Relaxed surfaces of HfCoNi4 (F-43m)

Miller indices refer to the conventional cell with roughly a = 6.6 Å. A slab's termination, or an adsorbate's site, needn't be the most stable one. Unless it was free, the lattice is the bulk crystal's, which may come from another functional.

A (111) slab (3 Co, 3 Hf and 12 Ni atoms, net moment 8.3 μB), relaxed in r2SCAN with the first 6 atoms held:
18
Lattice="4.6972 0 0 -2.3486 4.0679 0 0 0 25.0713" pbc="T T F"
Co 0 0 11.335
Ni 2.349 1.356 11.803
Hf 0 2.712 12.294
Ni 1.165 0.673 13.736
Ni 3.532 0.673 13.736
Ni 2.349 2.723 13.736
Co 2.349 1.356 7.784
Ni 0 2.712 7.859
Hf 0 0 8.575
Ni 2.349 0.002 9.88
Ni 1.176 2.033 9.88
Ni 3.521 2.033 9.88
Co 0 2.712 15.187
Ni 0 0 15.633
Hf 2.349 1.356 16.097
Ni 0 1.371 17.506
Ni -1.161 3.382 17.506
Ni 1.161 3.382 17.506

A (111) slab (6 Co, 6 Hf and 24 Ni atoms, net moment 16.9 μB), relaxed in r2SCAN with the first 16 atoms held:
36
Lattice="4.6972 0 0 0 8.1358 0 0 0 26.5057" pbc="T T F"
Co 0 0 11.335
Co 2.349 4.068 11.335
Ni 2.349 1.356 11.803
Ni 0 5.424 11.803
Hf 0 2.712 12.294
Hf 2.349 6.78 12.294
Ni 1.165 0.673 13.736
Ni 3.532 0.673 13.736
Ni 2.349 2.723 13.736
Ni 1.183 4.741 13.736
Ni 3.514 4.741 13.736
Ni 0 6.79 13.736
Co 0 2.712 15.17
Co 2.349 6.78 15.17
Ni 0 0 15.639
Ni 2.349 4.068 15.639
Co 2.349 1.378 7.785
Ni 0 2.504 7.887
Ni 2.349 7.02 7.907
Hf 2.349 4.073 8.612
Hf 0 8.121 8.611
Ni 0 4.07 9.842
Ni 1.179 2.039 9.909
Ni 3.519 2.039 9.909
Ni 1.177 6.085 9.862
Ni 3.521 6.085 9.862
Ni 2.349 8.126 9.951
Hf 2.349 1.354 16
Hf 0 5.42 16.095
Ni 1.171 3.344 17.547
Ni 3.526 3.344 17.547
Ni 2.349 5.444 17.493
Ni 1.205 7.477 17.545
Ni 3.492 7.477 17.545
Ni 0 1.354 17.655
Co 2.349 1.357 18.525

A (100) slab (8 Co, 8 Hf and 32 Ni atoms, net moment 23.3 μB), relaxed in r2SCAN:
48
Lattice="6.6428 0 0 0 6.6428 0 0 0 28.2857" pbc="T T F"
Co 4.982 1.661 7.826
Ni 2.6 0.989 8.302
Ni 0.721 2.332 8.302
Ni 5.653 4.042 8.302
Ni 4.311 5.922 8.302
Hf 3.293 3.35 9.267
Hf 0.028 6.614 9.267
Ni 0.808 4.13 9.884
Ni 2.513 5.835 9.884
Ni 4.135 0.814 10.017
Ni 5.829 2.508 10.017
Co 1.661 1.661 10.855
Co 4.982 4.982 10.855
Ni 2.487 4.156 11.619
Ni 0.834 5.809 11.619
Ni 5.823 0.82 11.673
Ni 4.141 2.502 11.673
Hf 3.321 0 12.498
Hf 0 3.322 12.498
Ni 0.84 0.809 13.3
Ni 2.482 2.513 13.3
Ni 4.13 4.161 13.3
Ni 5.834 5.803 13.3
Co 4.982 1.661 14.148
Co 1.661 4.982 14.138
Ni 2.513 0.84 14.985
Ni 0.809 2.482 14.985
Ni 5.803 4.13 14.985
Ni 4.161 5.834 14.985
Hf 0 0 15.787
Hf 3.322 3.321 15.787
Ni 0.82 4.141 16.613
Ni 2.502 5.823 16.613
Ni 4.156 0.834 16.666
Ni 5.809 2.487 16.666
Co 1.661 1.661 17.431
Co 4.982 4.982 17.431
Ni 2.508 4.135 18.269
Ni 0.814 5.829 18.269
Ni 5.835 0.808 18.402
Ni 4.13 2.513 18.402
Hf 3.35 0.028 19.019
Hf 6.614 3.293 19.019
Ni 0.989 0.721 19.984
Ni 2.332 2.6 19.984
Ni 4.042 4.311 19.984
Ni 5.922 5.653 19.984
Co 1.661 4.982 20.46

A (110) slab (5 Co, 5 Hf and 20 Ni atoms, net moment 14.2 μB), relaxed in r2SCAN with the first 12 atoms held:
30
Lattice="4.6972 0 0 0 6.6428 0 0 0 25.5779" pbc="T T F"
Hf 0 0 11.032
Co 2.349 1.661 11.032
Ni 1.165 4.145 11.032
Ni 3.532 4.145 11.032
Ni 0 2.498 12.197
Ni 2.349 5.819 12.216
Ni 1.183 0.824 13.381
Ni 3.514 0.824 13.381
Hf 2.349 3.321 13.381
Co 0 4.982 13.381
Ni 2.349 5.819 14.546
Ni 0 2.498 14.564
Ni 0 2.884 7.594
Ni 2.349 5.509 7.59
Ni 1.16 0.806 8.585
Ni 3.537 0.806 8.585
Co 0 5.089 8.641
Hf 2.349 3.29 8.841
Ni 2.349 5.861 9.829
Ni 0 2.449 9.862
Hf 0 0.026 15.659
Co 2.349 1.658 15.713
Ni 1.164 4.134 15.708
Ni 3.533 4.134 15.708
Ni 0 2.537 17.002
Ni 2.349 5.765 17.016
Co 0 5.109 17.776
Hf 2.349 3.302 17.851
Ni 1.166 0.8 17.993
Ni 3.531 0.8 17.993

A (311) slab (12 Co, 12 Hf and 48 Ni atoms, net moment 35.1 μB), relaxed in r2SCAN with the first 26 atoms held:
72
Lattice="4.6972 0 0 0 15.5788 0 0 0 27.0173" pbc="T T F"
Ni 2.349 0.719 11.506
Ni 0 8.509 11.506
Hf 0 4.249 12.259
Hf 2.349 12.038 12.259
Ni 2.349 2.827 12.499
Ni 1.183 6.724 12.515
Ni 3.514 6.724 12.515
Ni 0 10.616 12.499
Ni 1.165 14.514 12.515
Ni 3.532 14.514 12.515
Co 0 1.416 12.76
Co 2.349 9.206 12.76
Ni 2.349 4.968 13.509
Ni 0 12.757 13.509
Hf 2.349 0.708 14.262
Hf 0 8.498 14.262
Ni 1.165 3.184 14.518
Ni 3.532 3.184 14.518
Ni 2.349 7.076 14.502
Ni 1.183 10.973 14.518
Ni 3.514 10.973 14.518
Ni 0 14.865 14.502
Co 0 5.665 14.762
Co 2.349 13.454 14.762
Ni 0 1.427 15.512
Ni 2.349 9.217 15.512
Ni 0 0.057 7.679
Ni 0 2.118 8.47
Hf 2.349 3.573 8.452
Ni 1.205 6.254 8.488
Ni 3.492 6.254 8.488
Ni 2.349 9.589 8.497
Hf 0 11.324 8.457
Ni 1.162 13.833 8.498
Ni 3.536 13.833 8.498
Co 2.349 0.679 8.777
Co 0 8.492 8.934
Ni 0 4.366 9.363
Ni 2.349 11.992 9.379
Hf 0 0.003 10.293
Hf 2.349 7.781 10.366
Ni 1.181 2.519 10.485
Ni 3.516 2.519 10.485
Ni 0 6.368 10.476
Ni 1.17 10.263 10.493
Ni 3.527 10.263 10.493
Ni 2.349 14.105 10.473
Co 2.349 4.952 10.775
Co 0 12.73 10.757
Hf 2.349 4.945 16.194
Hf 0 12.718 16.197
Ni 0 3.6 16.517
Ni 2.349 11.357 16.499
Ni 1.153 7.425 16.555
Ni 3.544 7.425 16.555
Ni 1.193 15.185 16.568
Ni 3.504 15.185 16.568
Co 2.349 2.142 16.761
Co 0 9.936 16.75
Ni 2.349 13.417 17.73
Ni 0 5.761 17.766
Hf 0 1.432 18.14
Hf 2.349 9.216 18.081
Ni 1.209 3.904 18.498
Ni 3.488 3.904 18.498
Co 2.349 6.283 18.461
Ni 0 8.01 18.541
Ni 1.121 11.573 18.483
Ni 3.576 11.573 18.483
Co 0 14.097 18.457
Ni 2.349 0.005 18.584
Ni 2.349 2.095 19.395

A (211) slab (16 Co, 16 Hf and 64 Ni atoms, net moment 47 μB), relaxed in r2SCAN with the first 28 atoms held:
96
Lattice="4.6972 0 0 0 23.0115 0 0 0 25.8477" pbc="T T F"
Ni 1.183 2.393 11.568
Ni 3.514 2.393 11.568
Ni 1.183 13.899 11.568
Ni 3.514 13.899 11.568
Ni 2.349 0.491 12.241
Co 2.349 4.794 12.241
Ni 0 6.229 12.23
Hf 2.349 7.67 12.241
Ni 2.349 11.996 12.241
Co 2.349 16.3 12.241
Ni 0 17.734 12.23
Hf 2.349 19.176 12.241
Ni 1.165 10.064 12.924
Ni 3.532 10.064 12.924
Ni 1.165 21.569 12.924
Ni 3.532 21.569 12.924
Co 0 0.959 13.597
Ni 2.349 2.393 13.586
Hf 0 3.835 13.597
Ni 0 8.161 13.597
Co 0 12.465 13.597
Ni 2.349 13.899 13.586
Hf 0 15.341 13.597
Ni 0 19.667 13.597
Ni 1.183 6.229 14.28
Ni 3.514 6.229 14.28
Ni 1.183 17.734 14.28
Ni 3.514 17.734 14.28
Ni 1.195 2.782 7.577
Ni 3.502 2.782 7.577
Ni 2.349 5.9 8.108
Ni 0 0.625 8.166
Ni 2.349 17.525 8.158
Co 0 4.786 8.387
Hf 0 7.629 8.369
Ni 0 12.042 8.38
Hf 0 19.228 8.387
Co 0 16.409 8.458
Ni 1.161 10.104 8.849
Ni 3.536 10.104 8.849
Ni 1.158 21.688 8.824
Ni 3.539 21.688 8.824
Co 2.349 0.955 9.166
Ni 2.349 8.132 9.388
Ni 0 14.019 9.401
Ni 2.349 19.704 9.408
Ni 0 2.421 9.521
Co 2.349 12.405 9.559
Hf 2.349 3.843 9.677
Hf 2.349 15.342 9.663
Ni 1.171 6.241 10.197
Ni 3.527 6.241 10.197
Ni 1.173 17.779 10.213
Ni 3.524 17.779 10.213
Ni 2.349 10.018 10.842
Ni 2.349 21.569 10.833
Hf 0 0.018 10.882
Ni 0 4.336 10.93
Co 0 8.619 10.885
Hf 0 11.506 10.923
Ni 0 15.852 10.913
Co 0 20.152 10.897
Ni 2.349 4.314 14.928
Hf 2.349 11.485 14.896
Ni 2.349 15.828 14.928
Hf 2.349 23.001 14.878
Co 2.349 8.632 14.989
Ni 0 10.098 14.968
Co 2.349 20.145 14.962
Ni 0 21.613 14.961
Ni 1.153 2.366 15.666
Ni 3.544 2.366 15.666
Ni 1.156 13.877 15.662
Ni 3.541 13.877 15.662
Co 0 16.253 16.163
Hf 0 19.133 16.211
Co 0 4.796 16.268
Ni 2.349 6.224 16.278
Hf 0 7.65 16.282
Ni 2.349 17.696 16.359
Ni 0 12.001 16.538
Ni 0 0.502 16.564
Ni 1.211 10.042 16.976
Ni 3.486 10.042 16.976
Ni 1.209 21.546 16.959
Ni 3.488 21.546 16.959
Co 2.349 0.895 17.34
Co 2.349 12.446 17.344
Hf 2.349 15.405 17.427
Hf 2.349 3.853 17.473
Ni 2.349 19.605 17.539
Ni 2.349 8.071 17.641
Ni 0 2.585 17.721
Ni 0 14.09 17.686
Ni 1.138 6.06 18.254
Ni 3.559 6.06 18.254

A (331) slab (14 Co, 14 Hf and 56 Ni atoms, net moment 41.3 μB), relaxed in r2SCAN with the first 30 atoms held:
84
Lattice="9.3944 0 0 2.3486 10.2373 0 0 0 25.6678" pbc="T T F"
Ni 1.183 1.341 11.304
Ni 3.514 1.341 11.304
Ni 5.881 1.341 11.304
Ni 8.211 1.341 11.304
Ni 2.349 6.47 11.292
Ni 7.046 6.47 11.292
Co 2.349 9.16 11.874
Co 7.046 9.16 11.874
Ni 4.697 3.241 12.072
Ni 9.394 3.241 12.072
Hf 4.697 7.543 12.255
Hf 9.394 7.543 12.255
Ni 2.349 0.004 12.816
Ni 7.046 0.004 12.816
Ni 3.532 5.112 12.828
Ni 5.862 5.112 12.828
Ni 8.229 5.112 12.828
Ni 10.559 5.112 12.828
Co 2.349 2.694 13.398
Co 7.046 2.694 13.398
Ni 2.349 7.013 13.596
Ni 7.046 7.013 13.596
Hf 4.697 1.078 13.779
Hf 9.394 1.078 13.779
Ni 4.697 3.776 14.34
Ni 9.394 3.776 14.34
Ni 3.514 8.884 14.352
Ni 5.881 8.884 14.352
Ni 8.211 8.884 14.352
Ni 10.578 8.884 14.352
Ni 4.695 1.863 7.64
Hf 4.696 6.349 8
Hf 9.396 6.389 8.006
Ni 3.499 3.943 8.255
Ni 5.895 3.94 8.254
Ni 1.184 3.997 8.322
Ni 8.211 3.994 8.321
Ni 4.738 9.401 8.258
Ni 9.354 9.396 8.259
Co 6.969 1.652 8.95
Co 2.425 1.653 8.95
Ni 2.364 5.874 8.987
Ni 7.031 5.865 8.991
Hf 9.395 0.006 9.319
Hf 7.045 10.193 9.34
Ni 9.395 2.628 9.688
Ni 3.517 7.815 9.72
Ni 5.869 7.788 9.742
Ni 8.219 7.789 9.748
Ni 10.578 7.814 9.727
Ni 4.697 2.694 9.757
Co 4.695 5.331 10.383
Co 9.397 5.343 10.386
Ni 4.691 9.681 10.566
Ni 9.4 9.683 10.564
Hf 2.344 3.772 10.778
Hf 7.051 3.769 10.778
Co 4.694 6.447 14.928
Co 9.396 6.446 14.93
Ni 2.348 0.574 15.12
Ni 7.041 0.579 15.122
Hf 2.351 4.887 15.2
Hf 7.042 4.885 15.195
Ni 2.349 7.546 15.861
Ni 7.045 7.611 15.949
Ni 1.175 2.405 15.987
Ni 3.516 2.395 16.005
Ni 5.874 2.41 16.009
Ni 8.225 2.409 15.977
Co 9.397 0.114 16.422
Co 4.707 0.162 16.353
Ni 4.663 4.343 16.698
Ni 9.416 4.344 16.694
Hf 4.712 8.589 16.667
Hf 9.383 8.593 16.667
Ni 5.89 6.139 17.333
Ni 8.204 6.15 17.336
Ni 2.313 0.827 17.394
Ni 7.091 0.838 17.394
Ni 3.519 6.245 17.403
Ni 10.571 6.243 17.4
Co 2.344 3.923 17.544
Co 7.049 3.878 17.551
Ni 2.35 8.468 17.971

A (210) slab (7 Co, 7 Hf and 28 Ni atoms, net moment 20.8 μB), relaxed in r2SCAN with the first 15 atoms held:
42
Lattice="6.6428 0 0 -3.3214 7.4269 0 0 0 25.0351" pbc="T T F"
Ni 0.824 3.339 10.833
Ni 2.498 7.047 10.845
Hf 0 5.942 11.213
Ni 4.145 1.117 11.594
Ni 2.498 4.836 11.582
Co -1.661 3.713 11.956
Ni 2.498 2.591 12.33
Ni -2.498 6.31 12.319
Hf 0 1.485 12.699
Ni 2.498 0.38 13.067
Ni 0.824 4.088 13.079
Co 1.661 6.684 13.442
Ni 4.145 1.854 13.804
Ni -0.824 5.561 13.816
Hf 3.321 4.456 14.184
Ni 2.644 1.286 7.889
Co 4.98 2.294 7.872
Ni 3.882 4.635 7.953
Hf 3.328 7.405 8.445
Ni 0.896 2.573 8.554
Ni -0.892 6.393 8.579
Co 1.64 5.157 9.133
Ni -0.764 4.14 9.214
Ni 4.173 0.298 9.256
Hf 3.31 2.948 9.849
Ni -0.803 1.893 10.059
Ni 4.161 5.546 10.096
Co 1.65 0.725 10.478
Ni -0.828 3.34 14.545
Ni -2.526 7.038 14.592
Co 1.664 2.239 14.91
Ni 0.831 4.834 15.284
Ni 5.848 1.087 15.378
Hf 3.349 0.025 15.579
Ni 4.123 2.675 16.101
Ni 2.496 6.274 16.141
Co -1.698 5.216 16.279
Ni 0.985 0.22 16.813
Ni 2.444 4.072 16.811
Hf 0.002 2.959 16.922
Ni 2.432 1.826 17.433
Ni 0.481 5.578 17.432
